Relaxed structures from a DFT study of the hcp Ru(0001) / 12.3 F atoms per nm² / hcp Ru(0001) junction

They can include metastable forms and reference structures, such as a clean host or a free molecule. Learned potentials proposed many of the starting structures, and made any amorphous part.

One of the parted halves (F3Ru45), relaxed in r2SCAN with the first 18 atoms held:
48
Lattice="8.1131 0 0 -4.0565 7.0261 0 0 0 35" pbc="T T F"
Ru 1.352 0.759 25.368
Ru 4.057 0.759 25.368
Ru 6.761 0.759 25.368
Ru 0 3.101 25.368
Ru 2.704 3.101 25.368
Ru 5.409 3.101 25.368
Ru -1.352 5.443 25.368
Ru 1.352 5.443 25.368
Ru 4.057 5.443 25.368
Ru 0 1.54 27.499
Ru 2.704 1.54 27.499
Ru 5.409 1.54 27.499
Ru -1.352 3.882 27.499
Ru 1.352 3.882 27.499
Ru 4.057 3.882 27.499
Ru -2.704 6.224 27.499
Ru 0 6.224 27.499
Ru 2.704 6.224 27.499
F 4.79 5.005 17.338
F 6.624 2.392 17.41
F 1.591 2.467 17.386
Ru 5.426 1.539 19.027
Ru 2.705 1.558 19.027
Ru 1.378 3.868 19.038
Ru 4.075 3.933 19.049
Ru -2.717 6.18 19.027
Ru 0.017 6.219 19.043
Ru -0.007 1.527 19.056
Ru -1.33 3.856 19.061
Ru 2.679 6.21 19.062
Ru 4.057 0.747 21.065
Ru 1.368 0.756 21.061
Ru 6.76 0.755 21.075
Ru 0.006 3.106 21.09
Ru 2.714 3.091 21.088
Ru 5.402 3.094 21.101
Ru 1.345 5.445 21.079
Ru 4.058 5.446 21.104
Ru -1.34 5.452 21.075
Ru 0.002 1.536 23.24
Ru 2.707 1.538 23.239
Ru 5.406 1.539 23.238
Ru -1.35 3.884 23.239
Ru 1.354 3.883 23.238
Ru 4.056 3.885 23.236
Ru -2.703 6.229 23.235
Ru -0.001 6.223 23.245
Ru 2.702 6.228 23.238
